Relaxed structures from a DFT study of these cases:
- bis(tert-butylimido)bis(dimethylamido)molybdenum adsorbed on a full inhibitor layer of trimethoxy(propyl)silane (bound by Si(nPr)(OMe)3 → SiC5H13O2* + CH2O* + ½ H2; 2.0 per nm²) on bare Mo(110)
- the reaction Mo(NtBu)2(NMe2)2 → Mo(NtBu)2(NMe2)* + NMe2* (Mo(NtBu)2(NMe2)2 = bis(tert-butylimido)bis(dimethylamido)molybdenum) at a full inhibitor layer of trimethoxy(propyl)silane (bound by Si(nPr)(OMe)3 → SiC5H13O2* + CH2O* + ½ H2; 2.0 per nm²) on bare Mo(110)
- the reaction [C5H13O2Si]* + Mo(NtBu)2(NMe2)2 → NMe2* + [C5H13O2Si]Mo(NtBu)2(NMe2)* (Mo(NtBu)2(NMe2)2 = bis(tert-butylimido)bis(dimethylamido)molybdenum) at a full inhibitor layer of trimethoxy(propyl)silane (bound by Si(nPr)(OMe)3 → SiC5H13O2* + CH2O* + ½ H2; 2.0 per nm²) on bare Mo(110)
- the reaction Mo(NtBu)2(NMe2)2 → Mo(NtBu)(NMe2)2* + NtBu* (Mo(NtBu)2(NMe2)2 = bis(tert-butylimido)bis(dimethylamido)molybdenum) at a full inhibitor layer of trimethoxy(propyl)silane (bound by Si(nPr)(OMe)3 → SiC5H13O2* + CH2O* + ½ H2; 2.0 per nm²) on bare Mo(110)
- bis(tert-butylimido)bis(dimethylamido)molybdenum adsorbed on a full inhibitor layer of trimethoxy(propyl)silane (bound by Si(nPr)(OMe)3 → SiC5H13O2* + CH2O* + ½ H2; 2.0 per nm²), less one molecule per cell, on bare Mo(110)
- the reaction [CH2O]* + Mo(NtBu)2(NMe2)2 → NMe2* + [CH2O]Mo(NtBu)2(NMe2)* (Mo(NtBu)2(NMe2)2 = bis(tert-butylimido)bis(dimethylamido)molybdenum) at a full inhibitor layer of trimethoxy(propyl)silane (bound by Si(nPr)(OMe)3 → SiC5H13O2* + CH2O* + ½ H2; 2.0 per nm²), less one molecule per cell, on bare Mo(110)
- the reaction Mo(NtBu)2(NMe2)2 → Mo(NtBu)2(NMe2)* + NMe2* (Mo(NtBu)2(NMe2)2 = bis(tert-butylimido)bis(dimethylamido)molybdenum) at a full inhibitor layer of trimethoxy(propyl)silane (bound by Si(nPr)(OMe)3 → SiC5H13O2* + CH2O* + ½ H2; 2.0 per nm²), less one molecule per cell, on bare Mo(110)
- the reaction Mo(NtBu)2(NMe2)2 → Mo(NtBu)(NMe2)2* + NtBu* (Mo(NtBu)2(NMe2)2 = bis(tert-butylimido)bis(dimethylamido)molybdenum) at a full inhibitor layer of trimethoxy(propyl)silane (bound by Si(nPr)(OMe)3 → SiC5H13O2* + CH2O* + ½ H2; 2.0 per nm²), less one molecule per cell, on bare Mo(110)

They can include metastable forms and reference structures, such as a clean host or a free molecule. Learned potentials proposed many of the starting structures, and made any amorphous part.

A slab (C30H75Mo89N4O9Si3), relaxed in r2SCAN+rVV10 with the first 44 atoms held:
210
Lattice="12.9631 0 0 -6.1003 11.8623 0 0 0 30" pbc="T T F"
Mo 6.482 0 6
Mo 9.15 0.539 6
Mo 11.819 1.078 6
Mo 1.525 1.618 6
Mo 4.194 2.157 6
Mo 6.863 2.696 6
Mo 9.532 3.235 6
Mo -0.762 3.774 6
Mo 1.906 4.314 6
Mo 4.575 4.853 6
Mo 7.244 5.392 6
Mo -3.05 5.931 6
Mo -0.381 6.47 6
Mo 2.288 7.01 6
Mo 4.957 7.549 6
Mo 7.625 8.088 6
Mo -2.669 8.627 6
Mo 0 9.166 6
Mo 2.669 9.706 6
Mo 5.338 10.245 6
Mo -4.957 10.784 6
Mo -2.288 11.323 6
Mo 0 0 8.223
Mo 2.669 0.539 8.223
Mo 5.338 1.078 8.223
Mo 8.007 1.618 8.223
Mo 10.676 2.157 8.223
Mo 0.381 2.696 8.223
Mo 3.05 3.235 8.223
Mo 5.719 3.774 8.223
Mo 8.388 4.314 8.223
Mo -1.906 4.853 8.223
Mo 0.763 5.392 8.223
Mo 3.431 5.931 8.223
Mo 6.1 6.47 8.223
Mo 8.769 7.01 8.223
Mo -1.525 7.549 8.223
Mo 1.144 8.088 8.223
Mo 3.813 8.627 8.223
Mo 6.482 9.166 8.223
Mo -3.813 9.706 8.223
Mo -1.144 10.245 8.223
Mo 1.525 10.784 8.223
Mo 4.194 11.323 8.223
Mo 9.126 0.547 10.448
Mo 4.192 2.162 10.422
Mo 6.863 2.701 10.441
Mo 7.256 5.376 10.442
Mo -0.406 6.476 10.428
Mo 2.288 6.99 10.44
Mo 7.612 8.113 10.45
Mo -2.668 8.623 10.448
Mo 2.692 9.715 10.441
Mo 0.403 11.853 10.438
Mo 11.816 1.08 10.485
Mo 1.511 1.604 10.46
Mo 9.545 3.23 10.477
Mo -0.745 3.761 10.452
Mo 1.909 4.31 10.462
Mo 4.576 4.863 10.485
Mo -3.033 5.928 10.454
Mo 4.966 7.554 10.464
Mo 0.005 9.174 10.459
Mo 5.362 10.259 10.453
Mo -4.963 10.793 10.481
Mo -2.311 11.303 10.457
Mo 5.353 1.119 12.525
Mo 1.112 8.087 12.531
Mo 3.795 8.658 12.498
Mo 2.745 0.55 12.626
Mo 10.722 2.172 12.62
Mo 0.441 2.709 12.648
Mo 3.037 3.179 12.617
Mo 5.74 3.848 12.644
Mo 8.381 4.339 12.57
Mo 0.701 5.398 12.564
Mo 8.796 6.955 12.618
Mo 4.164 11.411 12.633
Mo 7.988 1.667 12.693
Mo -1.918 4.846 12.68
Mo 3.42 5.907 12.66
Mo 6.104 6.501 12.659
Mo -1.496 7.581 12.664
Mo 6.423 9.142 12.659
Mo -3.821 9.649 12.718
Mo -1.133 10.239 12.668
Mo 1.526 10.824 12.691
Mo 6.865 11.848 12.703
C 1.513 4.14 14.312
O 2.911 4.419 14.28
N 5.757 7.823 14.37
C 1.278 9.473 14.395
O 0.301 10.462 14.392
C -2.857 10.773 14.395
H 0.858 8.423 14.498
H 0.99 5.127 14.567
H 3.663 8.406 14.608
H 3.991 6.618 14.709
O -3.806 9.829 14.709
H -3.197 11.829 14.651
Si 6.044 1.924 14.784
O 5.65 3.582 14.837
O 7.768 1.996 14.919
O -2.271 5.087 14.856
Si -3.075 6.645 14.888
O -1.664 7.633 14.947
C 4.409 7.629 14.903
H -1.905 10.62 14.925
Si 11.042 0.142 14.982
O 6.612 11.563 14.958
H 8.097 4.047 15.145
H 7.663 8.271 15.142
H 1.265 3.492 15.163
H 1.994 9.608 15.207
H -0.929 3.712 15.525
C 6.638 8.185 15.488
H 9.453 2.958 15.551
C 8.378 3.086 15.611
O 11.117 1.645 15.747
H 6.161 5.363 15.729
C -1.33 4.669 15.847
C 5.544 4.487 15.939
H -0.524 5.396 15.949
H 0.137 7.402 15.946
H 6.335 9.145 15.925
H 2.094 11.598 15.938
H 0.965 1.036 15.992
H 3.406 1.566 15.994
H 4.407 7.695 16.001
H 3.989 9.929 15.954
C 0.602 0.006 16.069
H 4.502 4.776 16.067
C -0.835 7.882 16.079
H -4.672 11.165 16.058
H -0.691 8.96 16.193
H 5.581 0.083 16.265
H 6.583 7.427 16.285
C 4.116 10.945 16.332
C 5.494 1.166 16.415
H 8.044 3.104 16.656
C 9.276 6.729 16.696
H -1.832 4.55 16.808
H 8.305 6.224 16.776
C 2.762 11.492 16.797
C 4.077 1.533 16.862
H 5.898 4.005 16.853
H -3.11 8.829 16.854
H 2.434 6.69 16.995
H -1.297 7.486 16.982
H 6.913 11.745 17.003
C 11.251 1.864 17.141
H 2.342 4.204 17.143
H 8.981 0.647 17.185
H 6.221 1.413 17.198
H 4.792 10.845 17.19
H 4.072 2.548 17.269
H -3 6.091 17.267
H 8.213 8.516 17.312
H -0.747 2.334 17.356
C -3.74 8.11 17.382
H 10.455 2.532 17.486
H 1.899 9.621 17.482
H -2.623 11.41 17.496
H 11.186 0.941 17.72
C 3.524 0.563 17.901
C 2.101 10.626 17.863
H 0.879 4.39 18.133
C 2.167 6.797 18.051
H 1.087 6.959 18.122
H 2.517 0.842 18.224
C 1.971 4.306 18.166
H 1.149 11.052 18.193
H 2.682 7.671 18.451
H 2.234 3.404 18.722
H 5.5 9.636 18.691
H 2.746 10.518 18.74
H 4.164 0.533 18.787
N 4.017 5.432 18.829
C 2.581 5.546 18.832
C -3.344 8.053 18.852
H 7.269 2.327 19.042
H -2.346 7.623 18.985
H 5.553 2.804 19.073
H 7.209 9.661 19.146
Mo 5.703 5.82 19.161
H -3.333 9.051 19.3
H 8.91 7.444 19.415
C 6.19 9.745 19.528
C 6.512 2.922 19.577
N 6.898 4.319 19.624
H 8.973 3.976 19.744
N 6.05 7.373 19.901
H 6.06 10.736 19.974
C 8.172 4.486 20.299
H 1.002 5.698 20.317
C 2.093 5.651 20.281
H 3.765 8.729 20.285
H 8.428 5.54 20.382
H 6.426 2.501 20.589
C 5.909 8.646 20.559
H 2.502 6.546 20.75
H 2.426 4.782 20.852
C 4.486 8.795 21.102
H 8.143 4.053 21.308
H 7.936 8.62 21.33
H 4.361 9.757 21.606
C 6.919 8.726 21.71
H 4.272 7.995 21.814
H 6.838 9.685 22.227
H 6.733 7.925 22.427

A slab (C30H75Mo89N4O9Si3, net moment 1 μB), relaxed in r2SCAN+rVV10 with the first 44 atoms held:
210
Lattice="12.9631 0 0 -6.1003 11.8623 0 0 0 30" pbc="T T F"
Mo 6.482 0 6
Mo 9.15 0.539 6
Mo 11.819 1.078 6
Mo 1.525 1.618 6
Mo 4.194 2.157 6
Mo 6.863 2.696 6
Mo 9.532 3.235 6
Mo -0.762 3.774 6
Mo 1.906 4.314 6
Mo 4.575 4.853 6
Mo 7.244 5.392 6
Mo -3.05 5.931 6
Mo -0.381 6.47 6
Mo 2.288 7.01 6
Mo 4.957 7.549 6
Mo 7.625 8.088 6
Mo -2.669 8.627 6
Mo 0 9.166 6
Mo 2.669 9.706 6
Mo 5.338 10.245 6
Mo -4.957 10.784 6
Mo -2.288 11.323 6
Mo 0 0 8.223
Mo 2.669 0.539 8.223
Mo 5.338 1.078 8.223
Mo 8.007 1.618 8.223
Mo 10.676 2.157 8.223
Mo 0.381 2.696 8.223
Mo 3.05 3.235 8.223
Mo 5.719 3.774 8.223
Mo 8.388 4.314 8.223
Mo -1.906 4.853 8.223
Mo 0.763 5.392 8.223
Mo 3.431 5.931 8.223
Mo 6.1 6.47 8.223
Mo 8.769 7.01 8.223
Mo -1.525 7.549 8.223
Mo 1.144 8.088 8.223
Mo 3.813 8.627 8.223
Mo 6.482 9.166 8.223
Mo -3.813 9.706 8.223
Mo -1.144 10.245 8.223
Mo 1.525 10.784 8.223
Mo 4.194 11.323 8.223
Mo 9.126 0.548 10.448
Mo 4.193 2.162 10.422
Mo 6.863 2.701 10.442
Mo 7.256 5.376 10.443
Mo -0.406 6.475 10.429
Mo 2.288 6.99 10.439
Mo -2.668 8.624 10.449
Mo 2.692 9.714 10.44
Mo 0.404 11.853 10.438
Mo 11.816 1.081 10.486
Mo 1.511 1.604 10.461
Mo 9.545 3.23 10.475
Mo -0.745 3.762 10.452
Mo 1.909 4.309 10.462
Mo 4.577 4.863 10.485
Mo -3.033 5.928 10.453
Mo 4.966 7.554 10.464
Mo 7.612 8.113 10.451
Mo 0.006 9.174 10.459
Mo 5.362 10.26 10.452
Mo -4.962 10.792 10.482
Mo -2.311 11.303 10.458
Mo 5.354 1.118 12.526
Mo 1.115 8.086 12.531
Mo 3.794 8.657 12.496
Mo 2.746 0.55 12.627
Mo 10.724 2.174 12.616
Mo 3.038 3.179 12.616
Mo 5.742 3.849 12.644
Mo 8.382 4.339 12.567
Mo 0.702 5.397 12.563
Mo 8.798 6.954 12.621
Mo 4.165 11.409 12.634
Mo 7.991 1.666 12.689
Mo 0.441 2.711 12.651
Mo -1.919 4.844 12.677
Mo 3.422 5.905 12.658
Mo 6.102 6.504 12.66
Mo -1.494 7.58 12.661
Mo 6.424 9.143 12.66
Mo -3.821 9.649 12.72
Mo -1.132 10.238 12.668
Mo 1.527 10.821 12.692
Mo 6.866 11.845 12.702
C 1.512 4.141 14.313
O 2.911 4.418 14.285
N 5.768 7.834 14.378
C 1.278 9.47 14.396
O 0.304 10.461 14.396
C -2.851 10.77 14.396
H 0.855 8.421 14.496
H 0.991 5.129 14.569
H 3.666 8.408 14.597
H 4.007 6.63 14.742
O -3.804 9.83 14.715
H -3.187 11.828 14.65
Si 6.045 1.918 14.781
O 5.655 3.579 14.848
O 7.769 1.988 14.923
O -2.272 5.079 14.86
Si -3.07 6.638 14.882
C 4.419 7.646 14.914
H -1.898 10.614 14.924
Si 11.052 0.131 14.981
O -1.659 7.626 14.954
O 6.622 11.554 14.97
H 7.676 8.272 15.144
H 1.26 3.491 15.162
H 8.101 4.037 15.157
H 1.996 9.6 15.207
H -0.941 3.693 15.525
C 6.653 8.183 15.494
H 9.457 2.945 15.551
C 8.382 3.073 15.615
H 6.168 5.356 15.738
O 11.121 1.633 15.755
C -1.332 4.654 15.846
C 5.542 4.482 15.941
H -0.517 5.373 15.943
H 0.152 7.366 15.923
H 6.355 9.14 15.942
H 2.101 11.586 15.921
H 0.958 1.053 15.989
H 3.41 1.555 16.018
H 4.413 7.752 16.008
H 3.99 9.923 15.954
C 0.611 0.018 16.072
H 4.501 4.78 16.053
C -0.816 7.85 16.077
H -4.65 11.191 16.062
H -0.661 8.925 16.208
H 5.581 0.078 16.268
H 6.606 7.417 16.282
C 4.119 10.937 16.334
C 5.501 1.162 16.42
H 8.054 3.084 16.663
C 9.287 6.725 16.7
H -1.829 4.542 16.811
H 8.314 6.226 16.779
C 2.762 11.487 16.786
C 4.091 1.535 16.879
H 5.88 3.996 16.861
H -3.066 8.812 16.856
H 2.451 6.722 17.008
H -1.267 7.442 16.981
H -6.034 11.754 17.011
C 11.251 1.85 17.146
H 2.361 4.232 17.108
H 8.977 0.644 17.167
H 6.238 1.402 17.197
H 4.786 10.835 17.201
H 4.09 2.558 17.268
H -2.991 6.081 17.267
H 8.252 8.533 17.306
H -0.747 2.32 17.366
C -3.71 8.106 17.384
H 10.455 2.519 17.492
H 1.903 9.618 17.479
H -2.616 11.427 17.549
H 11.184 0.927 17.726
C 3.548 0.584 17.94
C 2.092 10.629 17.852
C 1.986 4.309 18.131
H 0.895 4.385 18.095
C 2.165 6.803 18.06
H 1.082 6.947 18.115
H 1.132 11.05 18.164
H 2.549 0.877 18.277
H 2.657 7.678 18.488
H 5.676 9.682 18.648
H 2.254 3.398 18.67
H 2.726 10.536 18.74
H 4.203 0.559 18.816
N 4.015 5.437 18.835
C 2.577 5.543 18.824
C -3.316 8.047 18.855
H 7.272 2.35 19.025
H -2.334 7.58 18.988
H 5.557 2.817 19.063
Mo 5.704 5.828 19.146
H 7.357 9.634 19.197
H -3.266 9.045 19.298
H 8.919 7.466 19.425
C 6.324 9.752 19.523
C 6.516 2.937 19.566
N 6.9 4.335 19.618
H 8.971 3.985 19.742
N 6.057 7.387 19.869
H 6.208 10.742 19.972
H 3.822 8.838 20.166
C 8.175 4.505 20.292
C 2.077 5.619 20.27
H 0.985 5.669 20.291
H 8.437 5.559 20.358
C 5.946 8.661 20.531
H 6.436 2.512 20.576
H 2.397 4.738 20.828
H 2.479 6.506 20.761
C 4.509 8.869 21.013
H 8.143 4.086 21.307
H 7.936 8.535 21.384
H 4.405 9.835 21.513
H 4.23 8.081 21.714
C 6.91 8.683 21.723
H 6.85 9.64 22.247
H 6.658 7.886 22.424

A slab (C18H45Mo88O9Si3), relaxed in r2SCAN+rVV10 with the first 44 atoms held:
163
Lattice="12.9631 0 0 -6.1003 11.8623 0 0 0 27.5" pbc="T T F"
Mo 6.482 0 6
Mo 9.15 0.539 6
Mo 11.819 1.078 6
Mo 1.525 1.618 6
Mo 4.194 2.157 6
Mo 6.863 2.696 6
Mo 9.532 3.235 6
Mo -0.762 3.774 6
Mo 1.906 4.314 6
Mo 4.575 4.853 6
Mo 7.244 5.392 6
Mo -3.05 5.931 6
Mo -0.381 6.47 6
Mo 2.288 7.01 6
Mo 4.957 7.549 6
Mo 7.625 8.088 6
Mo -2.669 8.627 6
Mo 0 9.166 6
Mo 2.669 9.706 6
Mo 5.338 10.245 6
Mo -4.957 10.784 6
Mo -2.288 11.323 6
Mo 0 0 8.223
Mo 2.669 0.539 8.223
Mo 5.338 1.078 8.223
Mo 8.007 1.618 8.223
Mo 10.676 2.157 8.223
Mo 0.381 2.696 8.223
Mo 3.05 3.235 8.223
Mo 5.719 3.774 8.223
Mo 8.388 4.314 8.223
Mo -1.906 4.853 8.223
Mo 0.763 5.392 8.223
Mo 3.431 5.931 8.223
Mo 6.1 6.47 8.223
Mo 8.769 7.01 8.223
Mo -1.525 7.549 8.223
Mo 1.144 8.088 8.223
Mo 3.813 8.627 8.223
Mo 6.482 9.166 8.223
Mo -3.813 9.706 8.223
Mo -1.144 10.245 8.223
Mo 1.525 10.784 8.223
Mo 4.194 11.323 8.223
Mo 11.821 1.074 10.421
Mo 1.516 1.631 10.432
Mo 4.204 2.181 10.416
Mo 2.325 7.008 10.403
Mo 5.33 10.24 10.449
Mo -4.989 10.793 10.417
Mo -2.321 11.326 10.443
Mo 9.15 0.534 10.471
Mo 6.864 2.678 10.47
Mo 9.511 3.248 10.471
Mo -0.775 3.766 10.459
Mo 1.919 4.333 10.453
Mo 4.603 4.836 10.504
Mo 7.248 5.377 10.481
Mo -3.033 5.956 10.491
Mo -0.369 6.466 10.455
Mo 4.961 7.544 10.475
Mo 7.63 8.09 10.476
Mo -2.663 8.628 10.483
Mo -0.001 9.173 10.467
Mo 2.663 9.703 10.455
Mo 0.394 11.835 10.47
Mo 12.913 0.039 12.541
Mo 5.285 1.067 12.537
Mo 0.777 5.408 12.524
Mo 2.668 0.545 12.564
Mo 0.381 2.684 12.59
Mo 2.976 3.214 12.603
Mo 8.388 4.285 12.563
Mo 6.239 6.476 12.61
Mo 1.212 8.016 12.562
Mo 3.841 8.651 12.601
Mo 6.464 9.231 12.629
Mo -3.878 9.794 12.597
Mo 1.478 10.776 12.616
Mo 4.183 11.365 12.552
Mo 8.036 1.581 12.728
Mo 10.623 2.178 12.663
Mo -1.843 4.834 12.698
Mo 8.862 7.012 12.663
Mo -1.408 7.59 12.686
Mo -1.26 10.255 12.749
Mo 5.749 3.696 12.817
Mo 3.471 6.008 12.752
O 3.91 4.348 14.089
O -2.828 7.718 14.28
O 0.205 10.146 14.293
C 0.109 8.727 14.364
C -2.782 9.144 14.411
H 1.143 8.32 14.602
O 5.039 8.836 14.611
H -3.821 9.513 14.689
C 2.951 3.532 14.753
Si 4.57 7.148 14.761
Si 6.073 1.473 14.875
O -1.606 4.857 14.877
O 6.155 6.504 14.876
O 7.773 1.216 14.957
Si 10.719 3.225 15.018
H 0.597 2.543 15.077
H 0.387 5.398 15.053
O 6.041 3.138 15.184
H -0.495 8.414 15.22
H 5.14 10.784 15.236
H 2.228 4.142 15.295
H -2.166 9.446 15.263
H -0.052 0.927 15.419
H 3.433 2.774 15.369
H 9.596 0.48 15.479
H 7.438 8.032 15.466
H 2.179 11.136 15.495
C -0.544 5.388 15.648
H 8.068 6.378 15.605
C 8.549 0.307 15.734
H 8.462 4.043 15.657
C 7.182 7.003 15.736
C 4.95 9.8 15.674
H -1.557 11.722 15.741
C 0.038 1.946 15.822
H -0.788 6.415 15.924
H 1.829 6.811 15.956
O -1.213 2.499 16.127
H 3.958 9.773 16.127
C 9.301 3.612 16.218
C 5.141 0.594 16.291
H 6.09 4.802 16.359
H 5.715 9.584 16.424
C 5.863 3.746 16.456
H -0.384 4.785 16.544
C 3.894 6.924 16.511
H 8.924 2.674 16.635
H 2.279 8.37 16.595
H 4.412 1.329 16.662
H 0.647 1.918 16.731
H 4.017 5.851 16.707
C 2.429 7.292 16.735
H 8.399 0.495 16.798
H 4.828 3.635 16.797
H 6.848 6.959 16.778
H 9.976 5.528 16.953
H 0.446 11.046 17.134
H 6.532 3.298 17.189
H 4.534 7.435 17.243
C 9.734 4.541 17.36
C -0.306 11.755 17.489
H 10.657 4.156 17.804
H -1.071 11.146 17.984
H 7.184 1.459 18.105
H 7.768 5.131 18.086
C 1.912 6.88 18.107
H 2.003 5.799 18.243
H 0.861 7.148 18.238
C 6.393 0.833 18.526
C 8.693 4.691 18.465
H 5.63 1.506 18.924
H 8.441 3.72 18.899
H 2.482 7.361 18.906
H 9.059 5.33 19.272
H 6.822 0.281 19.364

A slab (C30H75Mo89N4O9Si3), relaxed in r2SCAN+rVV10 with the first 44 atoms held:
210
Lattice="12.9631 0 0 -6.1003 11.8623 0 0 0 30" pbc="T T F"
Mo 6.482 0 6
Mo 9.15 0.539 6
Mo 11.819 1.078 6
Mo 1.525 1.618 6
Mo 4.194 2.157 6
Mo 6.863 2.696 6
Mo 9.532 3.235 6
Mo -0.762 3.774 6
Mo 1.906 4.314 6
Mo 4.575 4.853 6
Mo 7.244 5.392 6
Mo -3.05 5.931 6
Mo -0.381 6.47 6
Mo 2.288 7.01 6
Mo 4.957 7.549 6
Mo 7.625 8.088 6
Mo -2.669 8.627 6
Mo 0 9.166 6
Mo 2.669 9.706 6
Mo 5.338 10.245 6
Mo -4.957 10.784 6
Mo -2.288 11.323 6
Mo 0 0 8.223
Mo 2.669 0.539 8.223
Mo 5.338 1.078 8.223
Mo 8.007 1.618 8.223
Mo 10.676 2.157 8.223
Mo 0.381 2.696 8.223
Mo 3.05 3.235 8.223
Mo 5.719 3.774 8.223
Mo 8.388 4.314 8.223
Mo -1.906 4.853 8.223
Mo 0.763 5.392 8.223
Mo 3.431 5.931 8.223
Mo 6.1 6.47 8.223
Mo 8.769 7.01 8.223
Mo -1.525 7.549 8.223
Mo 1.144 8.088 8.223
Mo 3.813 8.627 8.223
Mo 6.482 9.166 8.223
Mo -3.813 9.706 8.223
Mo -1.144 10.245 8.223
Mo 1.525 10.784 8.223
Mo 4.194 11.323 8.223
Mo 11.82 1.08 10.419
Mo 1.525 1.636 10.442
Mo 4.196 2.171 10.448
Mo -0.366 6.465 10.418
Mo 2.299 7.021 10.426
Mo 2.678 9.699 10.426
Mo 5.339 10.237 10.427
Mo -4.957 10.798 10.437
Mo 6.487 0.002 10.467
Mo 9.143 0.528 10.482
Mo 6.861 2.677 10.467
Mo 9.507 3.237 10.465
Mo -0.772 3.764 10.459
Mo 1.919 4.342 10.457
Mo 4.596 4.836 10.506
Mo 7.245 5.374 10.471
Mo -3.045 5.939 10.464
Mo 4.953 7.534 10.48
Mo 7.641 8.095 10.487
Mo -2.665 8.622 10.456
Mo 0.011 9.198 10.461
Mo -2.313 11.316 10.488
Mo 12.898 0.022 12.509
Mo 0.778 5.44 12.529
Mo 4.182 11.355 12.535
Mo 5.311 1.075 12.592
Mo 0.37 2.713 12.575
Mo 2.963 3.213 12.635
Mo 8.383 4.27 12.561
Mo -1.862 4.838 12.628
Mo 6.223 6.476 12.627
Mo 8.816 6.982 12.633
Mo -1.489 7.562 12.569
Mo 1.124 8.074 12.574
Mo 3.862 8.656 12.571
Mo 6.483 9.211 12.586
Mo 2.655 0.59 12.68
Mo 8.061 1.608 12.723
Mo 10.638 2.188 12.7
Mo -1.173 10.169 12.688
Mo 1.506 10.745 12.687
Mo 5.753 3.737 12.771
Mo 3.438 6.008 12.764
Mo -3.854 9.856 12.754
O 3.992 4.33 14.057
O -2.702 7.385 14.251
C -2.539 8.784 14.388
O 0.256 10.534 14.383
C 1.119 9.441 14.474
N -4.036 11.378 14.478
H 0.557 8.468 14.599
O 4.863 8.841 14.647
H 6.746 11.551 14.607
H -3.539 9.175 14.72
H 0.284 1.881 14.81
C 3.081 3.525 14.792
O -1.525 4.874 14.849
Si 4.465 7.138 14.784
O 7.918 1.405 14.93
O 6.083 6.568 14.887
Si 6.192 1.559 14.953
Si 10.672 3.333 14.959
H 0.36 5.672 15.128
H -2.031 11.459 15.111
O 6.1 3.234 15.227
H -1.839 9.034 15.195
H 4.785 10.81 15.19
C -5.308 11.275 15.184
H 1.826 9.541 15.301
H 3.604 2.786 15.401
H 0.576 3.548 15.407
H 2.412 4.167 15.366
H 7.33 8.145 15.409
H 7.481 10.244 15.523
H 2.44 11.39 15.517
C -3.032 11.47 15.534
H 9.753 0.817 15.589
C -0.611 5.598 15.648
H 7.981 6.513 15.649
C 0.262 2.548 15.689
H 8.453 4.037 15.701
C 7.082 7.128 15.733
C 4.679 9.828 15.66
C 8.7 0.577 15.765
H -0.987 6.612 15.798
H 1.847 7.447 15.883
H 0.767 0.052 16.074
H 2.941 0.544 16.096
H 3.689 9.744 16.109
O -1.081 2.587 16.218
C 9.348 3.746 16.266
H 6.004 4.951 16.302
H -3.136 10.642 16.255
H 0.954 2.155 16.441
H 5.439 9.713 16.433
C 5.905 3.884 16.468
H -0.468 5.106 16.615
C 3.847 6.934 16.571
H -0.884 10.69 16.649
C 5.792 0.919 16.725
H 9.93 5.78 16.699
H 8.44 0.752 16.811
H 9.055 2.852 16.826
C 2.337 7.128 16.806
H 6.729 7.142 16.77
H 4.906 3.679 16.87
H 4.145 5.924 16.866
H 4.792 1.296 16.976
H 1.884 6.159 17.037
H 0.796 10.933 16.978
H 6.651 3.567 17.199
H 4.421 7.607 17.222
C -0.197 11.332 17.199
C 9.732 4.856 17.251
H 6.47 1.519 17.352
H 2.403 9.105 17.711
H 7.27 9.791 17.686
H -2.289 4.605 17.758
H 2.249 4.159 17.876
H 7.762 5.516 17.882
C 2.006 8.108 17.925
H 0.926 8.213 18.059
Mo -0.994 2.063 18.229
H -3.961 11.567 18.17
C 8.676 5.117 18.32
N 12.511 0.402 18.454
H 9.664 0.291 18.612
H 5.817 9.662 18.701
C 6.887 9.885 18.703
C -0.465 11.208 18.696
H 2.719 2.742 18.824
H 8.413 4.192 18.836
H 0.496 5.793 18.832
C 2.401 3.784 18.89
H 2.438 7.784 18.876
H -1.453 11.605 18.949
N 0.064 3.191 19.026
H -0.426 10.168 19.031
H 9.032 5.833 19.068
H 8.4 1.363 19.242
C 7.14 11.295 19.247
C -4.324 11.599 19.197
N 10.349 2.148 19.333
H 7.394 9.144 19.327
H 0.271 11.774 19.276
C 9.435 1.022 19.388
H 3.201 4.364 19.357
H 1.977 0.728 19.603
C 1.11 3.904 19.71
C 0.681 5.373 19.82
H -3.767 10.864 19.783
H 1.465 5.959 20.305
H 9.488 0.517 20.363
H 10.757 3.92 20.382
H -0.233 5.459 20.411
C 10.203 2.993 20.506
H 9.148 3.24 20.67
H 5.563 11.156 20.73
C 6.63 11.385 20.691
H -0.082 0.531 21.081
H 1.64 2.279 21.052
C 1.308 3.316 21.111
H 7.162 10.675 21.329
H 10.564 2.475 21.407
H 0.373 3.35 21.673
H 2.062 3.889 21.654
